Relaxed structures: P-3m1 BaMg2As2(0001) on R3m BaTiO3(11-20)

5 cells of BaMg2As2(0001) on 4 of BaTiO3(11-20), with [1-100] along [1-10-1]; the film is strained by +3.4% and +1.4% in the plane and −1.3% along its normal. The learned potential PET-MAD placed the film on the substrate, for up to three pairs of terminations. DFT then relaxed up to 6 Å on each side of the interface, with the rest of the substrate held and the rest of the film rigid, and the same atoms of each slab alone.

The interface (30 As, 43 Ba, 30 Mg, 84 O and 28 Ti atoms), relaxed in r2SCAN+rVV10:
215
Lattice="-8.0031 0 0 3.9709 -11.3289 0 0 0 56" pbc="T T F"
O -2.057 -7.097 6.973
O 1.944 -7.097 6.973
O -6.043 -1.433 6.973
O -2.042 -1.433 6.973
Ba -4.036 -5.687 8.005
Ba -0.035 -5.687 8.005
Ba -4.021 -0.022 8.005
Ba -0.019 -0.022 8.005
O -4.073 -8.662 8.148
O -0.072 -8.662 8.148
O -4.058 -2.998 8.148
O -0.057 -2.998 8.148
Ti -2.028 -8.298 8.228
Ti 1.974 -8.298 8.228
Ti -6.014 -2.634 8.228
Ti -2.013 -2.634 8.228
O -2.075 -10.085 9.489
O 1.927 -10.085 9.489
O -6.061 -4.42 9.489
O -2.06 -4.42 9.489
O -2.062 -7.171 9.639
O 1.94 -7.171 9.639
O -6.048 -1.506 9.639
O -2.047 -1.506 9.639
Ti -1.974 -11.25 10.947
Ti 2.027 -11.25 10.947
Ti -5.96 -5.585 10.947
Ti -1.959 -5.585 10.947
Ba -4.028 -8.506 11.003
Ba -0.026 -8.506 11.003
O -4.093 -5.716 10.95
O -0.091 -5.716 10.95
Ba -4.012 -2.841 11.003
Ba -0.011 -2.841 11.003
O -4.078 -0.052 10.95
O -0.076 -0.052 10.95
O -2.071 -9.991 12.368
O 1.931 -9.991 12.368
O -2.063 -7.159 12.403
O 1.938 -7.159 12.403
O -6.057 -4.327 12.368
O -2.055 -4.327 12.368
O -6.049 -1.495 12.403
O -2.048 -1.495 12.403
O -4.093 -8.558 13.799
O -0.091 -8.558 13.799
Ti -1.986 -8.443 13.799
Ti 2.016 -8.443 13.799
Ba -4.02 -5.668 13.799
Ba -0.018 -5.668 13.799
O -4.077 -2.893 13.799
O -0.076 -2.893 13.799
Ti -5.972 -2.778 13.799
Ti -1.97 -2.778 13.799
Ba -4.004 -0.004 13.799
Ba -0.003 -0.004 13.799
O -2.071 -9.991 15.23
O 1.931 -9.991 15.23
O -2.063 -7.159 15.194
O 1.938 -7.159 15.194
O -6.057 -4.327 15.23
O -2.055 -4.327 15.23
O -6.049 -1.495 15.194
O -2.048 -1.495 15.194
Ti -1.993 -11.275 16.625
Ti 2.008 -11.275 16.625
Ba -4.027 -8.5 16.625
Ba -0.026 -8.5 16.625
O -4.085 -5.725 16.625
O -0.084 -5.725 16.625
Ti -5.979 -5.61 16.625
Ti -1.978 -5.61 16.625
Ba -4.012 -2.836 16.625
Ba -0.01 -2.836 16.625
O -4.07 -0.061 16.625
O -0.068 -0.061 16.625
O -2.071 -9.991 18.021
O 1.931 -9.991 18.021
O -6.057 -4.327 18.021
O -2.055 -4.327 18.021
O -2.063 -7.159 18.056
O 1.938 -7.159 18.056
O -6.049 -1.495 18.056
O -2.048 -1.495 18.056
O -4.093 -8.558 19.452
O -0.091 -8.558 19.452
Ti -1.986 -8.443 19.452
Ti 2.016 -8.443 19.452
Ba -4.02 -5.668 19.452
Ba -0.018 -5.668 19.452
O -4.077 -2.893 19.452
O -0.076 -2.893 19.452
Ti -5.972 -2.778 19.452
Ti -1.97 -2.778 19.452
Ba -4.004 -0.004 19.452
Ba -0.003 -0.004 19.452
O -2.063 -7.186 20.841
O 1.939 -7.148 20.823
O -6.053 -1.493 20.845
O -2.047 -1.506 20.827
O -2.069 -10.002 20.916
O 1.933 -9.979 20.926
O -2.057 -4.324 20.911
O -6.056 -4.31 20.952
Ba -4.025 -8.522 22.224
Ba -0.016 -8.53 22.218
Ba -3.98 -2.871 22.242
Ti -1.97 -11.314 22.261
Ti 2.041 -11.275 22.331
O -4.106 -5.733 22.306
O -0.091 -5.722 22.304
Ti -5.956 -5.635 22.317
Ti -1.951 -5.582 22.335
Ba -0.026 -2.87 22.271
O -4.095 -0.083 22.284
O -0.068 -0.071 22.301
O 1.918 -7.233 23.556
O -6.043 -1.554 23.643
O -2.037 -1.532 23.6
O -2.048 -7.119 23.693
O -2.081 -10.123 23.781
O 1.898 -10.141 23.789
O -2.082 -4.409 23.756
O -6.074 -4.503 23.879
O -4.151 -8.668 24.898
Ti -1.952 -8.481 24.873
Ti 2.019 -8.383 24.948
Ti -5.914 -2.803 24.936
O -0.049 -8.667 24.99
O -4.019 -2.979 25.037
Ti -1.983 -2.611 25.043
O -0.171 -3.022 25.064
Ba -4.083 -0.059 25.329
Ba -3.955 -5.781 25.373
Ba -0.071 -5.764 25.373
Ba -7.927 -0.044 25.369
O 1.953 -7.099 26.236
O -2.038 -1.278 26.291
O -6.12 -1.772 26.356
O -2.186 -7.769 26.455
Mg -2.013 -8.79 28.159
Mg 2.073 -7.079 28.195
Mg -5.915 -2.258 28.229
Mg -1.996 -0.487 28.194
As -4.646 -9.374 28.743
As -4.526 -4.658 28.696
Mg -1.862 -4.582 28.672
As -0.621 -11.28 28.808
As -0.508 -6.782 29.092
As -0.513 -2.43 29.179
Ba 0.771 -9.185 30.985
Ba -7.21 -0.06 30.992
Ba -3.256 -6.938 31.081
Ba 0.884 -4.628 31.093
Ba -3.25 -2.31 31.108
As -1.889 -9.158 33.135
As 2.119 -6.892 33.135
As -1.876 -4.626 33.135
As -5.872 -2.36 33.135
As -1.864 -0.095 33.135
Mg -4.551 -9.159 33.924
Mg -0.543 -6.893 33.924
Mg -4.538 -4.628 33.924
Mg -0.531 -2.362 33.924
Mg -4.526 -0.096 33.924
Mg -1.894 -9.16 35.813
Mg 2.113 -6.894 35.813
Mg -1.882 -4.628 35.813
Mg -5.878 -2.362 35.813
Mg -1.87 -0.097 35.813
As -4.556 -9.159 36.603
As -0.549 -6.893 36.603
As -4.544 -4.628 36.603
As -0.536 -2.362 36.603
As -4.532 -0.096 36.603
Ba 0.779 -9.159 38.685
Ba -3.216 -6.894 38.685
Ba 0.792 -4.628 38.685
Ba -3.204 -2.362 38.685
Ba -7.199 -0.096 38.685
As -1.889 -9.158 40.766
As 2.119 -6.892 40.766
As -1.876 -4.626 40.766
As -5.872 -2.36 40.766
As -1.864 -0.095 40.766
Mg -4.551 -9.159 41.555
Mg -0.543 -6.893 41.555
Mg -4.538 -4.628 41.555
Mg -0.531 -2.362 41.555
Mg -4.526 -0.096 41.555
Mg -1.894 -9.16 43.444
Mg 2.113 -6.894 43.444
Mg -1.882 -4.628 43.444
Mg -5.878 -2.362 43.444
Mg -1.87 -0.097 43.444
As -4.556 -9.159 44.234
As -0.549 -6.893 44.234
As -4.544 -4.628 44.234
As -0.536 -2.362 44.234
As -4.532 -0.096 44.234
Ba 0.785 -9.16 46.3
Ba -3.21 -6.894 46.3
Ba 0.797 -4.628 46.3
Ba -3.198 -2.362 46.3
Ba -7.194 -0.097 46.3
As -1.89 -9.163 48.454
As 2.118 -6.897 48.454
As -1.878 -4.632 48.454
As -5.873 -2.366 48.454
As -1.865 -0.1 48.454
Mg -4.552 -9.161 48.996
Mg -0.544 -6.895 48.996
Mg -4.539 -4.63 48.996
Mg -0.532 -2.364 48.996
Mg -4.527 -0.098 48.996

The strained slab of P-3m1 BaMg2As2(0001) alone (30 As, 15 Ba and 30 Mg atoms), relaxed in r2SCAN+rVV10:
75
Lattice="-8.0031 0 0 3.9709 -11.3289 0 0 0 34.56" pbc="T T F"
Mg -1.855 -9.157 6.968
Mg 2.153 -6.894 6.968
Mg -1.843 -4.628 6.967
Mg -5.839 -2.362 6.968
Mg -1.832 -0.096 6.969
As -4.516 -9.161 7.513
As -0.508 -6.895 7.514
As -4.504 -4.629 7.511
As -0.497 -2.364 7.513
As -4.493 -0.097 7.514
Ba 0.816 -9.159 9.669
Ba -3.178 -6.894 9.665
Ba 0.827 -4.627 9.665
Ba -3.166 -2.361 9.667
Ba -7.161 -0.095 9.663
As -1.843 -9.16 11.732
As 2.165 -6.894 11.732
As -1.83 -4.628 11.732
As -5.826 -2.362 11.732
As -1.818 -0.097 11.732
Mg -4.505 -9.161 12.521
Mg -0.497 -6.895 12.521
Mg -4.493 -4.63 12.521
Mg -0.485 -2.364 12.521
Mg -4.48 -0.098 12.521
Mg -1.849 -9.162 14.41
Mg 2.159 -6.896 14.41
Mg -1.836 -4.63 14.41
Mg -5.832 -2.364 14.41
Mg -1.824 -0.098 14.41
As -4.511 -9.161 15.2
As -0.503 -6.895 15.2
As -4.498 -4.63 15.2
As -0.491 -2.364 15.2
As -4.486 -0.098 15.2
Ba 0.825 -9.162 17.282
Ba -3.17 -6.896 17.282
Ba 0.838 -4.63 17.282
Ba -3.158 -2.364 17.282
Ba -7.153 -0.098 17.282
As -1.843 -9.16 19.363
As 2.165 -6.894 19.363
As -1.83 -4.628 19.363
As -5.826 -2.362 19.363
As -1.818 -0.097 19.363
Mg -4.505 -9.161 20.152
Mg -0.497 -6.895 20.152
Mg -4.493 -4.63 20.152
Mg -0.485 -2.364 20.152
Mg -4.48 -0.098 20.152
Mg -1.849 -9.162 22.041
Mg 2.159 -6.896 22.041
Mg -1.836 -4.63 22.041
Mg -5.832 -2.364 22.041
Mg -1.824 -0.098 22.041
As -4.511 -9.161 22.831
As -0.503 -6.895 22.831
As -4.498 -4.63 22.831
As -0.491 -2.364 22.831
As -4.486 -0.098 22.831
Ba 0.831 -9.162 24.897
Ba -3.165 -6.896 24.897
Ba 0.843 -4.63 24.897
Ba -3.152 -2.364 24.897
Ba -7.148 -0.099 24.897
As -1.844 -9.165 27.051
As 2.164 -6.899 27.051
As -1.832 -4.634 27.051
As -5.827 -2.368 27.051
As -1.82 -0.102 27.051
Mg -4.506 -9.163 27.593
Mg -0.498 -6.897 27.593
Mg -4.494 -4.631 27.593
Mg -0.486 -2.366 27.593
Mg -4.481 -0.1 27.593
